Relaxed surfaces of Cu2SiSe2S (Cmc21)

Miller indices refer to the conventional cell with roughly a = 11.5 Å, b = 6.6 Å, c = 6.3 Å. A slab's termination, or an adsorbate's site, needn't be the most stable one. Unless it was free, the lattice is the bulk crystal's, which may come from another functional.

A (100) slab (8 Cu, 4 S, 8 Se and 4 Si atoms), relaxed in r2SCAN:
24
Lattice="6.2246 0 0 0 6.5761 0 0 0 23.5904" pbc="T T F"
Se 5.48 1.208 7.019
Se 2.368 5.368 7.019
Cu 3.294 0.834 7.83
Cu 0.182 5.742 7.83
Si 6.057 2.204 8.925
Si 2.944 4.372 8.925
S 2.113 2.328 8.976
S 5.226 4.248 8.976
Cu 3.077 1.137 10.653
Cu 6.19 5.439 10.653
Se 5.455 1.153 10.827
Se 2.342 5.423 10.827
Se 2.342 2.135 12.764
Se 5.455 4.441 12.764
Cu 6.19 2.151 12.938
Cu 3.077 4.425 12.938
S 5.226 0.96 14.615
S 2.113 5.616 14.615
Si 2.944 1.084 14.666
Si 6.057 5.492 14.666
Cu 0.182 2.454 15.76
Cu 3.294 4.122 15.76
Se 2.368 2.08 16.571
Se 5.48 4.496 16.571

A (310) slab (16 Cu, 8 S, 16 Se and 8 Si atoms), relaxed in r2SCAN:
48
Lattice="6.2246 0 0 0 11.399 0 0 0 28.4257" pbc="T T F"
Se 5.199 0.23 7.103
Cu 2.915 0.245 8.069
S 2.042 2.287 8.051
Se 2.349 9.333 8.246
Si 0.243 1.369 8.537
Cu 0.262 10.379 8.704
Cu 2.998 1.954 10.096
Se 5.54 5.893 10.223
Se 5.376 2.151 10.335
Si 2.977 9.528 10.377
S 5.245 9.476 10.488
Cu 6.204 0.061 11.21
Cu 3.386 5.999 11.155
Se 2.364 0.021 11.45
Si 6.093 7.662 11.445
S 2.154 7.815 11.499
Se 2.385 3.869 11.553
Cu 6.221 4.044 11.63
Cu 3.13 7.573 13.537
Se 5.511 0.133 13.592
Se 5.51 7.661 13.621
Si 3.028 3.816 13.712
S 5.314 3.771 13.717
Cu 3.132 0.185 13.752
S 2.201 2.025 14.708
Si 6.14 1.98 14.714
Cu 0.02 5.611 14.674
Se 2.399 5.664 14.833
Se 2.398 9.534 14.805
Cu 0.017 9.622 14.889
Cu 3.108 1.752 16.795
Se 5.497 1.928 16.873
S 5.266 9.381 16.927
Se 5.476 5.776 16.976
Si 2.981 9.534 16.981
Cu 3.092 5.736 17.216
Cu 0.274 11.196 17.271
S 2.132 7.72 17.938
Si 6.089 7.667 18.049
Se 2.264 3.645 18.091
Se 2.428 11.303 18.203
Cu 6.111 3.843 18.33
Cu 3.374 6.816 19.722
Si 3.355 4.427 19.889
Se 5.462 7.862 20.179
S 5.154 3.51 20.375
Cu 6.027 5.551 20.357
Se 2.086 5.566 21.323
